Relaxed structures: R-3 MgTiO3(01-12) on Cmcm Ta3N5(110)

2 cells of MgTiO3(01-12) on 1 of Ta3N5(110), with [01-1-1] along [1-10]; the film is strained by +1.8% and +0.5% in the plane and −0.8% along its normal. The learned potential PET-MAD placed the film on the substrate, for up to three pairs of terminations. DFT then relaxed up to 6 Å on each side of the interface, with the rest of the substrate held and the rest of the film rigid, and the same atoms of each slab alone.

The interface (20 Mg, 70 N, 60 O, 42 Ta and 20 Ti atoms), relaxed in r2SCAN+rVV10:
212
Lattice="5.4743 0 0 0 10.272 0 0 0 56" pbc="T T F"
N 0.017 5.902 6.842
N 0.022 9.509 6.844
N 0.725 2.568 7.146
Ta 0.86 7.705 7.378
Ta 1.366 0.642 7.563
Ta 1.364 4.5 7.563
N 2.422 6.398 7.685
N 2.427 9.009 7.681
N 3.302 1.212 8.045
N 3.303 3.927 8.04
Ta 4.069 5.758 8.321
Ta 4.071 9.65 8.323
Ta 4.644 2.568 8.598
N 5.16 7.705 8.869
N 0.367 0.751 9.131
N 0.366 4.384 9.13
N 3.914 5.898 10.436
N 3.913 9.512 10.436
N 4.569 2.568 10.692
Ta 4.955 7.702 10.895
Ta 0.092 0.607 11.123
Ta 0.092 4.526 11.123
N 0.919 6.36 11.476
N 0.922 9.046 11.477
N 1.83 1.224 11.744
N 1.83 3.912 11.744
Ta 2.659 5.753 12.057
Ta 2.659 9.655 12.057
Ta 3.265 2.568 12.287
N 3.649 7.704 12.432
N 4.333 0.757 12.69
N 4.333 4.379 12.69
N 2.53 5.893 14.079
N 2.53 9.515 14.079
N 3.214 2.568 14.338
Ta 3.597 7.704 14.483
Ta 4.203 0.617 14.712
Ta 4.203 4.519 14.712
N 5.033 6.36 15.026
N 5.033 9.048 15.026
N 0.459 1.224 15.367
N 0.459 3.912 15.367
Ta 1.289 5.753 15.681
Ta 1.289 9.655 15.681
Ta 1.895 2.568 15.91
N 2.278 7.704 16.055
N 2.962 0.757 16.314
N 2.962 4.379 16.314
N 1.159 5.893 17.703
N 1.159 9.515 17.703
N 1.843 2.568 17.961
Ta 2.226 7.704 18.107
Ta 2.832 0.617 18.336
Ta 2.832 4.519 18.336
N 3.662 6.36 18.65
N 3.662 9.048 18.65
N 4.563 1.224 18.99
N 4.563 3.912 18.99
Ta 5.392 5.753 19.304
Ta 5.392 9.655 19.304
Ta 0.524 2.568 19.533
N 0.907 7.704 19.678
N 1.591 0.757 19.937
N 1.591 4.379 19.937
N 5.263 5.893 21.326
N 5.263 9.515 21.326
N 0.472 2.568 21.585
Ta 0.856 7.704 21.73
Ta 1.462 0.617 21.959
Ta 1.462 4.519 21.959
N 2.291 6.36 22.273
N 2.291 9.048 22.273
N 3.192 1.224 22.614
N 3.192 3.912 22.614
Ta 4.021 5.753 22.928
Ta 4.021 9.655 22.928
Ta 4.627 2.568 23.157
N 5.011 7.704 23.302
N 0.221 0.757 23.561
N 0.221 4.379 23.561
N 3.892 5.893 24.95
N 3.892 9.515 24.95
N 4.576 2.568 25.208
Ta 4.959 7.704 25.353
Ta 0.091 0.617 25.583
Ta 0.091 4.519 25.583
N 0.923 6.358 25.9
N 0.912 9.052 25.86
N 1.82 1.245 26.191
N 1.823 3.908 26.245
Ta 2.637 9.707 26.44
Ta 2.651 5.745 26.581
Ta 3.284 2.62 26.823
N 3.639 7.692 26.922
N 4.307 0.779 27.168
N 4.336 4.364 27.243
N 2.516 9.563 28.409
N 2.453 5.861 28.59
N 3.163 2.588 28.926
Ta 3.558 7.69 28.951
Ta 4.213 0.641 29.177
Ta 4.104 4.507 29.38
N 4.966 6.34 29.48
N 0.483 1.307 29.574
N 4.931 9.087 29.618
Ta 1.398 9.627 29.893
Ta 1.244 5.881 30.238
N 0.285 3.934 30.323
N 2.042 7.819 30.306
Ta 1.756 2.503 30.48
N 2.824 0.552 30.735
N 2.832 4.585 30.942
O 1.223 1.825 32.219
O 1.053 6.303 32.182
O 3.827 2.325 32.513
O 3.81 7.27 32.458
Ti 3.071 0.675 32.658
Ti 2.974 5.659 32.679
Mg 0.21 8.142 32.661
Mg 0.084 3.323 32.757
O 4.48 9.847 33.176
O 1.837 9.327 33.259
O 4.363 4.729 33.492
O 1.792 4.189 33.593
Mg 0.518 0.627 34.129
Ti 3.208 8.256 34.094
Ti 3.164 3.131 34.245
Mg 0.482 5.746 34.237
O 2.462 1.395 34.494
O 2.406 6.626 34.479
O 5.177 7.607 34.584
O 5.165 2.438 34.66
O 3.359 8.992 35.829
O 3.352 3.852 35.949
O 0.578 9.993 35.993
O 0.583 4.862 36.051
Mg 2.552 0.557 36.333
Ti 5.307 3.158 36.345
Mg 2.551 5.722 36.332
Ti 5.294 8.312 36.308
O 1.224 2.142 37.047
O 1.214 7.3 37.027
O 4.136 6.738 37.125
O 4.136 1.585 37.15
Ti 0.055 0.584 37.849
Mg 2.804 3.163 37.845
Ti 0.055 5.72 37.849
Mg 2.804 8.299 37.845
O 4.786 4.029 38.153
O 4.786 9.165 38.153
O 2.012 5.021 38.253
O 2.012 10.157 38.253
O 0.206 1.288 39.577
O 0.206 6.424 39.577
O 2.904 2.282 39.679
O 2.904 7.418 39.679
Ti 2.163 0.588 39.98
Mg 4.889 3.146 39.986
Ti 2.163 5.724 39.98
Mg 4.889 8.282 39.986
O 3.56 4.703 40.694
O 3.56 9.839 40.694
O 1.007 4.175 40.797
O 1.007 9.311 40.797
Mg 5.152 0.595 41.505
Ti 2.403 3.152 41.51
Mg 5.152 5.731 41.505
Ti 2.403 8.288 41.51
O 1.66 1.461 41.813
O 1.66 6.597 41.813
O 4.361 2.453 41.913
O 4.361 7.589 41.913
O 2.555 3.856 43.238
O 2.555 8.992 43.238
O 5.253 4.85 43.339
O 5.253 9.986 43.339
Mg 1.763 0.578 43.646
Ti 4.512 3.156 43.641
Mg 1.763 5.714 43.646
Ti 4.512 8.292 43.641
O 3.342 1.592 44.438
O 0.434 2.135 44.354
O 3.342 6.728 44.438
O 0.434 7.271 44.354
Mg 2.035 3.15 45.143
Mg 2.035 8.286 45.143
Ti 4.733 0.592 45.163
Ti 4.733 5.728 45.163
O 3.993 4.02 45.472
O 3.993 9.156 45.472
O 1.214 4.99 45.602
O 1.214 10.126 45.602
O 4.858 1.302 46.853
O 4.858 6.438 46.853
O 2.056 2.275 46.958
O 2.056 7.411 46.958
Mg 4.201 3.207 47.339
Mg 4.201 8.343 47.339
Ti 1.32 0.462 47.355
Ti 1.32 5.598 47.355
O 2.8 4.745 48.076
O 2.8 9.881 48.076
O 0.231 4.239 48.221
O 0.231 9.375 48.221
Ti 1.788 2.94 48.664
Ti 1.788 8.076 48.664
Mg 4.374 0.719 48.768
Mg 4.374 5.855 48.768
O 0.767 1.523 49.076
O 0.767 6.659 49.076
O 3.426 2.416 49.185
O 3.426 7.552 49.185

The strained slab of R-3 MgTiO3(01-12) alone (20 Mg, 60 O and 20 Ti atoms), relaxed in r2SCAN+rVV10:
100
Lattice="5.4743 0 0 0 10.272 0 0 0 30.24" pbc="T T F"
O 1.114 1.309 6.682
O 1.114 6.446 6.681
O 3.778 2.225 6.786
O 3.777 7.361 6.787
Mg 0.175 3.016 7.091
Mg 0.174 8.152 7.091
Ti 2.762 0.802 7.2
Ti 2.761 5.937 7.2
O 4.313 4.647 7.637
O 4.312 9.783 7.637
O 1.744 4.128 7.795
O 1.743 9.264 7.795
Mg 0.342 0.531 8.519
Ti 3.227 3.28 8.5
Mg 0.342 5.668 8.52
Ti 3.226 8.416 8.5
O 2.494 1.467 8.909
O 2.493 6.603 8.908
O 5.166 2.429 9.008
O 5.166 7.565 9.008
O 3.339 3.884 10.257
O 3.339 9.02 10.257
O 0.553 4.857 10.386
O 0.553 9.993 10.386
Mg 2.521 0.588 10.721
Ti 5.291 3.15 10.698
Mg 2.521 5.724 10.721
Ti 5.291 8.286 10.698
O 1.208 2.15 11.423
O 1.208 7.286 11.423
O 4.122 1.603 11.519
O 4.122 6.739 11.519
Ti 0.036 0.583 12.223
Mg 2.785 3.162 12.218
Ti 0.036 5.719 12.223
Mg 2.785 8.298 12.218
O 4.767 4.028 12.526
O 4.767 9.164 12.526
O 1.993 5.02 12.626
O 1.993 10.156 12.626
O 0.188 1.287 13.95
O 0.188 6.423 13.95
O 2.886 2.281 14.052
O 2.886 7.417 14.052
Ti 2.144 0.587 14.353
Mg 4.87 3.144 14.359
Ti 2.144 5.723 14.353
Mg 4.87 8.28 14.359
O 3.541 4.702 15.067
O 3.541 9.838 15.067
O 0.989 4.174 15.17
O 0.989 9.31 15.17
Mg 5.133 0.594 15.878
Ti 2.385 3.151 15.883
Mg 5.133 5.73 15.878
Ti 2.385 8.287 15.883
O 1.641 1.46 16.186
O 1.641 6.596 16.186
O 4.342 2.452 16.286
O 4.342 7.588 16.286
O 2.536 3.855 17.611
O 2.536 8.991 17.611
O 5.234 4.849 17.712
O 5.234 9.985 17.712
Mg 1.744 0.577 18.019
Ti 4.493 3.155 18.014
Mg 1.744 5.713 18.019
Ti 4.493 8.291 18.014
O 0.416 2.134 18.727
O 0.416 7.27 18.727
O 3.323 1.591 18.811
O 3.323 6.727 18.811
Ti 4.715 0.59 19.536
Mg 2.017 3.149 19.516
Ti 4.715 5.726 19.536
Mg 2.017 8.285 19.516
O 3.975 4.019 19.845
O 3.975 9.155 19.845
O 1.195 4.989 19.975
O 1.195 10.125 19.975
O 4.839 1.301 21.226
O 4.839 6.437 21.226
O 2.038 2.274 21.331
O 2.038 7.41 21.331
Ti 1.302 0.461 21.729
Mg 4.182 3.206 21.712
Ti 1.302 5.597 21.729
Mg 4.182 8.342 21.712
O 2.781 4.744 22.449
O 2.781 9.88 22.449
O 0.212 4.238 22.594
O 0.212 9.374 22.594
Ti 1.77 2.939 23.037
Ti 1.77 8.075 23.037
Mg 4.355 0.718 23.141
Mg 4.355 5.854 23.141
O 0.748 1.522 23.449
O 0.748 6.658 23.449
O 3.407 2.415 23.558
O 3.407 7.551 23.558
